Relaxed structures: Ag4TiTe4

Biaxial strain was applied to Ag4TiTe4 in the (110) plane. Positive strain is tensile. Indices refer to the conventional cell of the ordered crystal (I-42m). The atoms and the rest of the lattice relaxed, so that the only stress is the imposed one.

Ag4TiTe4 (I-42m), relaxed in r2SCAN+rVV10 (our DFT code):
{"group": "I-42m", "cell": {"a": 6.405, "c": 12.625}, "sites": [["Ag", "4c", 0, 0.5, 0], ["Ag", "4e", 0, 0, 0.2505], ["Te", "8i", 0.2428, 0.2428, 0.8774], ["Ti", "2a", 0, 0, 0]]}

Ag4TiTe4 (I-42m), relaxed in HISS+SOC (our DFT code):
{"group": "I-42m", "cell": {"a": 6.507, "c": 12.667}, "sites": [["Ag", "4c", 0, 0.5, 0], ["Ag", "4e", 0, 0, 0.2562], ["Te", "8i", 0.2353, 0.2353, 0.1212], ["Ti", "2a", 0, 0, 0]]}

Ag4TiTe4 (I-42m), relaxed in BLYP (SIESTA):
{"group": "I-42m", "cell": {"a": 6.738, "c": 13.133}, "sites": [["Ag", "4c", 0, 0.5, 0], ["Ag", "4e", 0, 0, 0.2514], ["Te", "8i", 0.2364, 0.2364, 0.1203], ["Ti", "2a", 0, 0, 0]]}

Ag4TiTe4 (I-42m), -1.5% biaxial strain in the (110) plane, relaxed in r2SCAN (our DFT code):
{"group": "Fmm2", "cell": {"a": 8.996, "b": 9.26, "c": 12.521}, "sites": [["Ag", "4a", 0, 0, 0.2535], ["Ag", "4a", 0, 0, 0.7498], ["Ag", "8b", 0.25, 0.25, 0.0021], ["Te", "8c", 0, 0.24, 0.876], ["Te", "8d", 0.2429, 0, 0.1213], ["Ti", "4a", 0, 0, 0.998]]}

Ag4TiTe4 (I-42m), -1.5% biaxial strain in the (110) plane, relaxed in PBEsol (our DFT code):
{"group": "Fmm2", "cell": {"a": 8.809, "b": 9.073, "c": 12.409}, "sites": [["Ag", "4a", 0, 0, 0.2458], ["Ag", "4a", 0, 0, 0.7507], ["Ag", "8b", 0.25, 0.25, 0.498], ["Te", "8c", 0, 0.2452, 0.1247], ["Te", "8d", 0.248, 0, 0.8781], ["Ti", "4a", 0, 0, 0.0019]]}

Ag4TiTe4 (I-42m), -1.5% biaxial strain in the (110) plane, relaxed in GAM (VASP):
{"group": "Fmm2", "cell": {"a": 9.367, "b": 9.622, "c": 12.924}, "sites": [["Ag", "4a", 0, 0, 0.2488], ["Ag", "4a", 0, 0, 0.7491], ["Ag", "8b", 0.25, 0.25, 0.4982], ["Te", "8c", 0, 0.2331, 0.1205], ["Te", "8d", 0.2368, 0, 0.8816], ["Ti", "4a", 0, 0, 0.0016]]}

Ag4TiTe4 (I-42m), -1.5% biaxial strain in the (110) plane, relaxed in r2SCAN+rVV10 (our DFT code):
{"group": "Fmm2", "cell": {"a": 8.923, "b": 9.195, "c": 12.434}, "sites": [["Ag", "4a", 0, 0, 0.2536], ["Ag", "4a", 0, 0, 0.7502], ["Ag", "8b", 0.25, 0.25, 0.0022], ["Te", "8c", 0, 0.2415, 0.8753], ["Te", "8d", 0.2443, 0, 0.1218], ["Ti", "4a", 0, 0, 0.9978]]}

Ag4TiTe4 (I-42m), -1.5% biaxial strain in the (110) plane, relaxed in HSE06 (our DFT code):
{"group": "Fmm2", "cell": {"a": 9.056, "b": 9.311, "c": 12.54}, "sites": [["Ag", "4a", 0, 0, 0.2561], ["Ag", "4a", 0, 0, 0.7467], ["Ag", "8b", 0.25, 0.25, 0.002], ["Te", "8c", 0, 0.236, 0.8769], ["Te", "8d", 0.2392, 0, 0.1207], ["Ti", "4a", 0, 0, 0.9981]]}

Ag4TiTe4 (I-42m), -1.5% biaxial strain in the (110) plane, relaxed in HISS+SOC (our DFT code):
{"group": "Fmm2", "cell": {"a": 9.064, "b": 9.319, "c": 12.478}, "sites": [["Ag", "4a", 0, 0, 0.2564], ["Ag", "4a", 0, 0, 0.7406], ["Ag", "8b", 0.25, 0.25, 0.498], ["Te", "8c", 0, 0.2341, 0.1233], ["Te", "8d", 0.237, 0, 0.8792], ["Ti", "4a", 0, 0, 0.0021]]}

Ag4TiTe4 (I-42m), -1.5% biaxial strain in the (110) plane, relaxed in BLYP (SIESTA):
{"group": "Fmm2", "cell": {"a": 9.387, "b": 9.648, "c": 12.939}, "sites": [["Ag", "4a", 0, 0, 0.2522], ["Ag", "4a", 0, 0, 0.7454], ["Ag", "8b", 0.25, 0.25, 0.4981], ["Te", "8c", 0, 0.235, 0.1224], ["Te", "8d", 0.2383, 0, 0.8798], ["Ti", "4a", 0, 0, 0.0017]]}

Ag4TiTe4 (I-42m), -3% biaxial strain in the (110) plane, relaxed in r2SCAN (our DFT code):
{"group": "Fmm2", "cell": {"a": 8.859, "b": 9.392, "c": 12.33}, "sites": [["Ag", "4a", 0, 0, 0.2567], ["Ag", "4a", 0, 0, 0.7505], ["Ag", "8b", 0.25, 0.25, 0.0042], ["Te", "8c", 0, 0.239, 0.8738], ["Te", "8d", 0.2445, 0, 0.1204], ["Ti", "4a", 0, 0, 0.9958]]}

Ag4TiTe4 (I-42m), -3% biaxial strain in the (110) plane, relaxed in PBEsol (our DFT code):
{"group": "Fmm2", "cell": {"a": 8.675, "b": 9.206, "c": 12.22}, "sites": [["Ag", "4a", 0, 0, 0.2523], ["Ag", "4a", 0, 0, 0.7551], ["Ag", "8b", 0.25, 0.25, 0.0041], ["Te", "8c", 0, 0.2441, 0.8732], ["Te", "8d", 0.2496, 0, 0.1209], ["Ti", "4a", 0, 0, 0.9962]]}

Ag4TiTe4 (I-42m), -3% biaxial strain in the (110) plane, relaxed in GAM (VASP):
{"group": "Fmm2", "cell": {"a": 9.224, "b": 9.743, "c": 12.727}, "sites": [["Ag", "4a", 0, 0, 0.2536], ["Ag", "4a", 0, 0, 0.7514], ["Ag", "8b", 0.25, 0.25, 0.0038], ["Te", "8c", 0, 0.232, 0.8775], ["Te", "8d", 0.239, 0, 0.118], ["Ti", "4a", 0, 0, 0.9967]]}

Ag4TiTe4 (I-42m), -3% biaxial strain in the (110) plane, relaxed in r2SCAN+rVV10 (our DFT code):
{"group": "Fmm2", "cell": {"a": 8.787, "b": 9.333, "c": 12.244}, "sites": [["Ag", "4a", 0, 0, 0.249], ["Ag", "4a", 0, 0, 0.743], ["Ag", "8b", 0.25, 0.25, 0.4955], ["Te", "8c", 0, 0.2405, 0.127], ["Te", "8d", 0.2457, 0, 0.8793], ["Ti", "4a", 0, 0, 0.0045]]}

Ag4TiTe4 (I-42m), -3% biaxial strain in the (110) plane, relaxed in HSE06 (our DFT code):
{"group": "Fmm2", "cell": {"a": 8.918, "b": 9.432, "c": 12.349}, "sites": [["Ag", "4a", 0, 0, 0.253], ["Ag", "4a", 0, 0, 0.7408], ["Ag", "8b", 0.25, 0.25, 0.4959], ["Te", "8c", 0, 0.2351, 0.1253], ["Te", "8d", 0.2408, 0, 0.8799], ["Ti", "4a", 0, 0, 0.0039]]}

Ag4TiTe4 (I-42m), -3% biaxial strain in the (110) plane, relaxed in HISS+SOC (our DFT code):
{"group": "Fmm2", "cell": {"a": 8.926, "b": 9.44, "c": 12.288}, "sites": [["Ag", "4a", 0, 0, 0.2561], ["Ag", "4a", 0, 0, 0.7373], ["Ag", "8b", 0.25, 0.25, 0.4958], ["Te", "8c", 0, 0.2332, 0.1256], ["Te", "8d", 0.2386, 0, 0.8798], ["Ti", "4a", 0, 0, 0.0043]]}

Ag4TiTe4 (I-42m), -3% biaxial strain in the (110) plane, relaxed in BLYP (SIESTA):
{"group": "Fmm2", "cell": {"a": 9.244, "b": 9.783, "c": 12.742}, "sites": [["Ag", "4a", 0, 0, 0.2517], ["Ag", "4a", 0, 0, 0.7426], ["Ag", "8b", 0.25, 0.25, 0.4962], ["Te", "8c", 0, 0.2341, 0.1243], ["Te", "8d", 0.2402, 0, 0.8805], ["Ti", "4a", 0, 0, 0.0036]]}

Ag4TiTe4 (I-42m), -4.5% biaxial strain in the (110) plane, relaxed in r2SCAN (our DFT code):
{"group": "Fmm2", "cell": {"a": 8.722, "b": 9.527, "c": 12.14}, "sites": [["Ag", "4a", 0, 0, 0.26], ["Ag", "4a", 0, 0, 0.7514], ["Ag", "8b", 0.25, 0.25, 0.0065], ["Te", "8c", 0, 0.2382, 0.8716], ["Te", "8d", 0.246, 0, 0.1194], ["Ti", "4a", 0, 0, 0.9936]]}

Ag4TiTe4 (I-42m), -4.5% biaxial strain in the (110) plane, relaxed in PBEsol (our DFT code):
{"group": "Fmm2", "cell": {"a": 8.541, "b": 9.343, "c": 12.031}, "sites": [["Ag", "4a", 0, 0, 0.2438], ["Ag", "4a", 0, 0, 0.7446], ["Ag", "8b", 0.25, 0.25, 0.4936], ["Te", "8c", 0, 0.2432, 0.129], ["Te", "8d", 0.2488, 0, 0.3803], ["Ti", "4a", 0, 0, 0.0057]]}

Ag4TiTe4 (I-42m), -4.5% biaxial strain in the (110) plane, relaxed in optB88-vdW (VASP):
{"group": "Fmm2", "cell": {"a": 8.724, "b": 9.554, "c": 12.19}, "sites": [["Ag", "4a", 0, 0, 0.246], ["Ag", "4a", 0, 0, 0.7418], ["Ag", "8b", 0.25, 0.25, 0.4933], ["Te", "8c", 0, 0.2404, 0.1289], ["Te", "8d", 0.2484, 0, 0.8807], ["Ti", "4a", 0, 0, 0.0062]]}

Ag4TiTe4 (I-42m), -4.5% biaxial strain in the (110) plane, relaxed in GAM (VASP):
{"group": "Fmm2", "cell": {"a": 9.082, "b": 9.872, "c": 12.53}, "sites": [["Ag", "4a", 0, 0, 0.2565], ["Ag", "4a", 0, 0, 0.7518], ["Ag", "8b", 0.25, 0.25, 0.0058], ["Te", "8c", 0, 0.231, 0.8754], ["Te", "8d", 0.241, 0, 0.1172], ["Ti", "4a", 0, 0, 0.9949]]}

Ag4TiTe4 (I-42m), -4.5% biaxial strain in the (110) plane, relaxed in r2SCAN+rVV10 (our DFT code):
{"group": "Fmm2", "cell": {"a": 8.651, "b": 9.473, "c": 12.055}, "sites": [["Ag", "4a", 0, 0, 0.248], ["Ag", "4a", 0, 0, 0.7394], ["Ag", "8b", 0.25, 0.25, 0.4931], ["Te", "8c", 0, 0.2396, 0.1293], ["Te", "8d", 0.2471, 0, 0.8805], ["Ti", "4a", 0, 0, 0.0068]]}

Ag4TiTe4 (I-42m), -4.5% biaxial strain in the (110) plane, relaxed in HSE06 (our DFT code):
{"group": "Fmm2", "cell": {"a": 8.78, "b": 9.557, "c": 12.158}, "sites": [["Ag", "4a", 0, 0, 0.2523], ["Ag", "4a", 0, 0, 0.7375], ["Ag", "8b", 0.25, 0.25, 0.4937], ["Te", "8c", 0, 0.2343, 0.1275], ["Te", "8d", 0.2424, 0, 0.8808], ["Ti", "4a", 0, 0, 0.0061]]}

Ag4TiTe4 (I-42m), -4.5% biaxial strain in the (110) plane, relaxed in HISS+SOC (our DFT code):
{"group": "Fmm2", "cell": {"a": 8.788, "b": 9.565, "c": 12.098}, "sites": [["Ag", "4a", 0, 0, 0.2555], ["Ag", "4a", 0, 0, 0.7339], ["Ag", "8b", 0.25, 0.25, 0.4935], ["Te", "8c", 0, 0.2325, 0.1278], ["Te", "8d", 0.24, 0, 0.8806], ["Ti", "4a", 0, 0, 0.0067]]}

Ag4TiTe4 (I-42m), -4.5% biaxial strain in the (110) plane, relaxed in BLYP (SIESTA):
{"group": "Fmm2", "cell": {"a": 9.101, "b": 9.916, "c": 12.545}, "sites": [["Ag", "4a", 0, 0, 0.2603], ["Ag", "4a", 0, 0, 0.7492], ["Ag", "8b", 0.25, 0.25, 0.0059], ["Te", "8c", 0, 0.2336, 0.8736], ["Te", "8d", 0.2419, 0, 0.1185], ["Ti", "4a", 0, 0, 0.9943]]}

Ag4TiTe4 (I-42m), -4.5% biaxial strain in the (110) plane, other dimensions held, relaxed in r2SCAN (our DFT code):
{"group": "Fmm2", "cell": {"a": 8.722, "b": 9.133, "c": 12.14}, "sites": [["Ag", "4a", 0, 0, 0.2559], ["Ag", "4a", 0, 0, 0.7508], ["Ag", "8b", 0.25, 0.25, 0.0035], ["Te", "8c", 0, 0.2432, 0.873], ["Te", "8d", 0.2468, 0, 0.122], ["Ti", "4a", 0, 0, 0.9963]]}

Ag4TiTe4 (I-42m), -4.5% biaxial strain in the (110) plane, other dimensions held, relaxed in PBEsol (our DFT code):
{"group": "Fmm2", "cell": {"a": 8.541, "b": 8.943, "c": 12.031}, "sites": [["Ag", "4a", 0, 0, 0.2442], ["Ag", "4a", 0, 0, 0.7494], ["Ag", "8b", 0.25, 0.25, 0.4966], ["Te", "8c", 0, 0.2485, 0.1273], ["Te", "8d", 0.2477, 0, 0.3777], ["Ti", "4a", 0, 0, 0.0031]]}

Ag4TiTe4 (I-42m), -4.5% biaxial strain in the (110) plane, other dimensions held, relaxed in GAM (VASP):
{"group": "Fmm2", "cell": {"a": 9.082, "b": 9.51, "c": 12.53}, "sites": [["Ag", "4a", 0, 0, 0.2559], ["Ag", "4a", 0, 0, 0.7502], ["Ag", "8b", 0.25, 0.25, 0.0033], ["Te", "8c", 0, 0.2362, 0.8758], ["Te", "8d", 0.2407, 0, 0.1196], ["Ti", "4a", 0, 0, 0.9966]]}

Ag4TiTe4 (I-42m), -4.5% biaxial strain in the (110) plane, other dimensions held, relaxed in r2SCAN+rVV10 (our DFT code):
{"group": "Fmm2", "cell": {"a": 8.651, "b": 9.059, "c": 12.055}, "sites": [["Ag", "4a", 0, 0, 0.2482], ["Ag", "4a", 0, 0, 0.7449], ["Ag", "8b", 0.25, 0.25, 0.4964], ["Te", "8c", 0, 0.245, 0.1275], ["Te", "8d", 0.2484, 0, 0.8777], ["Ti", "4a", 0, 0, 0.0037]]}

Ag4TiTe4 (I-42m), -4.5% biaxial strain in the (110) plane, other dimensions held, relaxed in HSE06 (our DFT code):
{"group": "Fmm2", "cell": {"a": 8.78, "b": 9.194, "c": 12.158}, "sites": [["Ag", "4a", 0, 0, 0.2533], ["Ag", "4a", 0, 0, 0.7402], ["Ag", "8b", 0.25, 0.25, 0.4965], ["Te", "8c", 0, 0.2391, 0.1266], ["Te", "8d", 0.2428, 0, 0.8783], ["Ti", "4a", 0, 0, 0.0038]]}

Ag4TiTe4 (I-42m), -4.5% biaxial strain in the (110) plane, other dimensions held, relaxed in HISS+SOC (our DFT code):
{"group": "Fmm2", "cell": {"a": 8.788, "b": 9.202, "c": 12.098}, "sites": [["Ag", "4a", 0, 0, 0.2563], ["Ag", "4a", 0, 0, 0.737], ["Ag", "8b", 0.25, 0.25, 0.4964], ["Te", "8c", 0, 0.2371, 0.1268], ["Te", "8d", 0.2405, 0, 0.8782], ["Ti", "4a", 0, 0, 0.0041]]}

Ag4TiTe4 (I-42m), -4.5% biaxial strain in the (110) plane, other dimensions held, relaxed in BLYP (SIESTA):
{"group": "Fmm2", "cell": {"a": 9.101, "b": 9.53, "c": 12.545}, "sites": [["Ag", "4a", 0, 0, 0.2594], ["Ag", "4a", 0, 0, 0.747], ["Ag", "8b", 0.25, 0.25, 0.0034], ["Te", "8c", 0, 0.238, 0.8739], ["Te", "8d", 0.2419, 0, 0.1212], ["Ti", "4a", 0, 0, 0.9964]]}
